Relaxed structures: P63/mmc Co(10-10) on P4mm BaTiO3(100)

5 cells of Co(10-10) on 3 of BaTiO3(100), with [0001] along [010]; the film is strained by −0.7% and −1.8% in the plane and +1.3% along its normal. The learned potential PET-MAD placed the film on the substrate, for up to three pairs of terminations. DFT then relaxed up to 6 Å on each side of the interface, with the rest of the substrate held and the rest of the film rigid, and the same atoms of each slab alone.

The interface (Ba15Co60O45Ti15), relaxed in r2SCAN+rVV10:
135
Lattice="3.9762 0 0 0 12.1137 0 0 0 44.8" pbc="T T F"
O 1.981 1.968 6.809
O 1.981 6.006 6.809
O 1.981 10.044 6.809
Ba 0.01 0.02 6.854
Ba 0.01 4.058 6.854
Ba 0.01 8.096 6.854
O 3.968 1.98 8.72
Ti 2.004 2.074 8.702
O 1.986 3.969 8.712
O 3.968 6.018 8.72
Ti 2.004 6.112 8.702
O 1.986 8.007 8.712
O 3.968 10.056 8.72
Ti 2.004 10.15 8.702
O 1.986 12.045 8.712
O 1.986 1.972 10.749
O 1.986 6.01 10.749
O 1.986 10.048 10.749
Ba 0.004 0.014 10.759
Ba 0.004 4.052 10.759
Ba 0.004 8.089 10.759
O 0 1.974 12.72
Ti 1.988 2.087 12.72
O 1.988 3.953 12.72
O 0 6.012 12.72
Ti 1.988 6.125 12.72
O 1.988 7.991 12.72
O 0 10.05 12.72
Ti 1.988 10.163 12.72
O 1.988 12.029 12.72
Ba 0 0.013 14.708
O 1.988 1.974 14.708
Ba 0 4.051 14.708
O 1.988 6.012 14.708
Ba 0 8.088 14.708
O 1.988 10.05 14.708
O 0 1.974 16.696
Ti 1.988 2.087 16.696
O 1.988 3.953 16.696
O 0 6.012 16.696
Ti 1.988 6.125 16.696
O 1.988 7.991 16.696
O 0 10.05 16.696
Ti 1.988 10.163 16.696
O 1.988 12.029 16.696
Ba 0 0.013 18.684
O 1.988 1.974 18.684
Ba 0 4.051 18.684
O 1.988 6.012 18.684
Ba 0 8.088 18.684
O 1.988 10.05 18.684
Ti 1.945 2.077 20.648
O 0.03 1.967 20.683
O 1.999 3.931 20.674
O 0.021 6.013 20.664
Ti 1.96 6.141 20.668
O 1.998 7.995 20.672
O 0.025 10.057 20.672
Ti 1.953 10.165 20.672
O 2.001 12.033 20.671
Ba 3.972 4.059 22.626
O 1.995 6.013 22.632
O 1.996 10.055 22.645
O 1.998 1.944 22.681
Ba 3.973 8.088 22.669
Ba 3.972 12.107 22.659
Ti 1.991 2.108 24.612
O 1.988 3.942 24.602
O 0.002 5.957 24.578
Ti 1.991 6.108 24.624
O 0.003 10.068 24.592
Ti 1.992 10.166 24.642
O 0.004 1.97 24.736
O 1.987 7.982 24.674
O 1.989 12.049 24.697
Co 0.012 0.705 26.348
Co 0.01 3.176 26.409
Co 0.007 5.608 26.463
Co 0.014 7.989 26.508
Co 0.008 10.367 26.486
Co 1.998 11.67 27.126
Co 1.997 4.337 27.151
Co 2 1.943 27.277
Co 1.999 6.782 27.31
Co 1.999 9.202 27.282
Co 0.012 1.928 28.522
Co 0.01 4.371 28.589
Co 0.011 6.778 28.625
Co 0.011 9.196 28.625
Co 0.01 11.61 28.564
Co 1.999 0.714 29.356
Co 1.999 3.148 29.358
Co 1.998 5.553 29.372
Co 1.998 7.995 29.396
Co 1.999 10.43 29.355
Co 0.011 0.72 30.735
Co 0.011 3.139 30.737
Co 0.011 5.556 30.767
Co 0.011 7.988 30.773
Co 0.011 10.419 30.76
Co 1.999 1.93 31.518
Co 1.999 4.345 31.53
Co 1.999 6.772 31.527
Co 1.999 9.208 31.525
Co 1.999 11.629 31.526
Co 0.011 1.93 32.935
Co 0.011 4.353 32.935
Co 0.011 6.776 32.935
Co 0.011 9.199 32.935
Co 0.011 11.621 32.935
Co 1.999 0.719 33.656
Co 1.999 3.142 33.656
Co 1.999 5.565 33.656
Co 1.999 7.987 33.656
Co 1.999 10.41 33.656
Co 0.011 0.719 35.099
Co 0.011 3.142 35.099
Co 0.011 5.565 35.099
Co 0.011 7.987 35.099
Co 0.011 10.41 35.099
Co 1.999 1.93 35.82
Co 1.999 4.353 35.82
Co 1.999 6.776 35.82
Co 1.999 9.199 35.82
Co 1.999 11.621 35.82
Co 0.011 1.93 37.263
Co 0.011 4.353 37.263
Co 0.011 6.776 37.263
Co 0.011 9.199 37.263
Co 0.011 11.621 37.263
Co 1.999 0.719 37.985
Co 1.999 3.142 37.985
Co 1.999 5.565 37.985
Co 1.999 7.987 37.985
Co 1.999 10.41 37.985

The strained slab of P63/mmc Co(10-10) alone (Co60), relaxed in r2SCAN+rVV10:
60
Lattice="3.9762 0 0 0 12.1137 0 0 0 25.6" pbc="T T F"
Co 0.011 0.719 7.104
Co 0.011 3.142 7.104
Co 0.011 5.565 7.104
Co 0.011 7.987 7.104
Co 0.011 10.41 7.104
Co 1.999 1.93 7.763
Co 1.999 4.353 7.763
Co 1.999 6.776 7.763
Co 1.999 9.199 7.763
Co 1.999 11.621 7.763
Co 0.011 1.93 9.178
Co 0.011 4.353 9.178
Co 0.011 6.776 9.178
Co 0.011 9.199 9.178
Co 0.011 11.621 9.178
Co 1.999 0.719 9.939
Co 1.999 3.142 9.939
Co 1.999 5.565 9.939
Co 1.999 7.987 9.939
Co 1.999 10.41 9.939
Co 0.011 0.719 11.35
Co 0.011 3.142 11.35
Co 0.011 5.564 11.35
Co 0.011 7.987 11.35
Co 0.011 10.41 11.35
Co 1.999 1.93 12.105
Co 1.999 4.353 12.105
Co 1.999 6.776 12.105
Co 1.999 9.199 12.105
Co 1.999 11.621 12.105
Co 0.011 1.93 13.521
Co 0.011 4.353 13.521
Co 0.011 6.776 13.521
Co 0.011 9.199 13.521
Co 0.011 11.621 13.521
Co 1.999 0.719 14.243
Co 1.999 3.142 14.243
Co 1.999 5.564 14.243
Co 1.999 7.987 14.243
Co 1.999 10.41 14.243
Co 0.011 0.719 15.686
Co 0.011 3.142 15.686
Co 0.011 5.564 15.686
Co 0.011 7.987 15.686
Co 0.011 10.41 15.686
Co 1.999 1.93 16.407
Co 1.999 4.353 16.407
Co 1.999 6.776 16.407
Co 1.999 9.199 16.407
Co 1.999 11.621 16.407
Co 0.011 1.93 17.85
Co 0.011 4.353 17.85
Co 0.011 6.776 17.85
Co 0.011 9.199 17.85
Co 0.011 11.621 17.85
Co 1.999 0.719 18.572
Co 1.999 3.142 18.572
Co 1.999 5.564 18.572
Co 1.999 7.987 18.572
Co 1.999 10.41 18.572

The interface (Ba15Co60O45Ti15), relaxed in r2SCAN+rVV10:
135
Lattice="3.9762 0 0 0 12.1137 0 0 0 44.8" pbc="T T F"
O 0.096 1.929 6.559
O 2.035 3.887 6.581
O 0.096 5.967 6.559
O 2.035 7.925 6.581
O 0.096 10.005 6.559
O 2.035 11.963 6.581
Ti 1.912 2.096 6.691
Ti 1.912 6.134 6.691
Ti 1.912 10.172 6.691
Ba 3.957 0.009 8.492
Ba 3.957 4.047 8.492
Ba 3.957 8.085 8.492
O 2.011 1.966 8.571
O 2.011 6.004 8.571
O 2.011 10.042 8.571
O 0.048 1.962 10.559
Ti 1.919 2.101 10.576
O 2.007 3.935 10.561
O 0.048 6 10.559
Ti 1.919 6.139 10.576
O 2.007 7.973 10.561
O 0.048 10.038 10.559
Ti 1.919 10.177 10.576
O 2.007 12.011 10.561
Ba 0 0.013 12.544
O 1.988 1.974 12.544
Ba 0 4.051 12.544
O 1.988 6.012 12.544
Ba 0 8.088 12.544
O 1.988 10.05 12.544
O 0 1.974 14.533
Ti 1.988 2.087 14.533
O 1.988 3.953 14.533
O 0 6.012 14.533
Ti 1.988 6.125 14.533
O 1.988 7.991 14.533
O 0 10.05 14.533
Ti 1.988 10.163 14.533
O 1.988 12.029 14.533
Ba 0 0.013 16.521
O 1.988 1.974 16.521
Ba 0 4.051 16.521
O 1.988 6.012 16.521
Ba 0 8.088 16.521
O 1.988 10.05 16.521
O 0 1.974 18.509
Ti 1.988 2.087 18.509
O 1.988 3.953 18.509
O 0 6.012 18.509
Ti 1.988 6.125 18.509
O 1.988 7.991 18.509
O 0 10.05 18.509
Ti 1.988 10.163 18.509
O 1.988 12.029 18.509
Ba 3.975 0.063 20.477
O 1.99 1.967 20.492
Ba 3.973 4.046 20.499
O 1.991 6.032 20.491
Ba 3.974 8.015 20.472
O 1.988 10.048 20.502
Ti 1.983 10.097 22.331
O 0.008 1.979 22.489
Ti 1.974 2.061 22.547
O 1.99 3.982 22.528
O 0.013 6.04 22.496
O 1.989 8.073 22.495
O 0.002 10.045 22.507
O 1.989 11.978 22.493
Ti 1.965 6.095 22.556
Ba 3.97 4.034 24.419
Ba 3.972 8.126 24.38
Ba 3.974 12.039 24.354
O 1.99 1.897 24.455
O 1.992 6.117 24.465
O 1.987 10.062 25.038
Co 1.986 1.674 26.477
Co 1.986 6.335 26.493
Co 1.986 8.896 26.768
Co 1.986 11.216 26.753
Co 1.986 3.998 27.075
Co 3.974 0.36 27.497
Co 3.974 2.737 27.507
Co 3.974 5.258 27.512
Co 3.974 7.633 27.502
Co 3.974 10.055 27.59
Co 1.986 0.384 28.796
Co 1.986 7.625 28.811
Co 1.986 10.063 28.905
Co 1.986 2.736 28.967
Co 1.986 5.269 28.966
Co 3.974 1.56 29.679
Co 3.974 4 29.655
Co 3.974 6.443 29.679
Co 3.974 8.835 29.675
Co 3.974 11.286 29.674
Co 1.986 8.844 31.049
Co 1.986 11.275 31.047
Co 1.986 1.561 31.071
Co 1.986 4.002 31.074
Co 1.986 6.442 31.072
Co 3.974 0.366 31.832
Co 3.974 2.791 31.819
Co 3.974 5.212 31.82
Co 3.974 7.638 31.832
Co 3.974 10.059 31.826
Co 1.986 0.369 33.239
Co 1.986 2.791 33.239
Co 1.986 5.214 33.239
Co 1.986 7.637 33.239
Co 1.986 10.06 33.239
Co 3.974 1.58 33.96
Co 3.974 4.003 33.96
Co 3.974 6.425 33.96
Co 3.974 8.848 33.96
Co 3.974 11.271 33.96
Co 1.986 1.58 35.403
Co 1.986 4.003 35.403
Co 1.986 6.425 35.403
Co 1.986 8.848 35.403
Co 1.986 11.271 35.403
Co 3.974 0.369 36.124
Co 3.974 2.791 36.124
Co 3.974 5.214 36.124
Co 3.974 7.637 36.124
Co 3.974 10.06 36.124
Co 1.986 0.369 37.567
Co 1.986 2.791 37.567
Co 1.986 5.214 37.567
Co 1.986 7.637 37.567
Co 1.986 10.06 37.567
Co 3.974 1.58 38.289
Co 3.974 4.003 38.289
Co 3.974 6.425 38.289
Co 3.974 8.848 38.289
Co 3.974 11.271 38.289
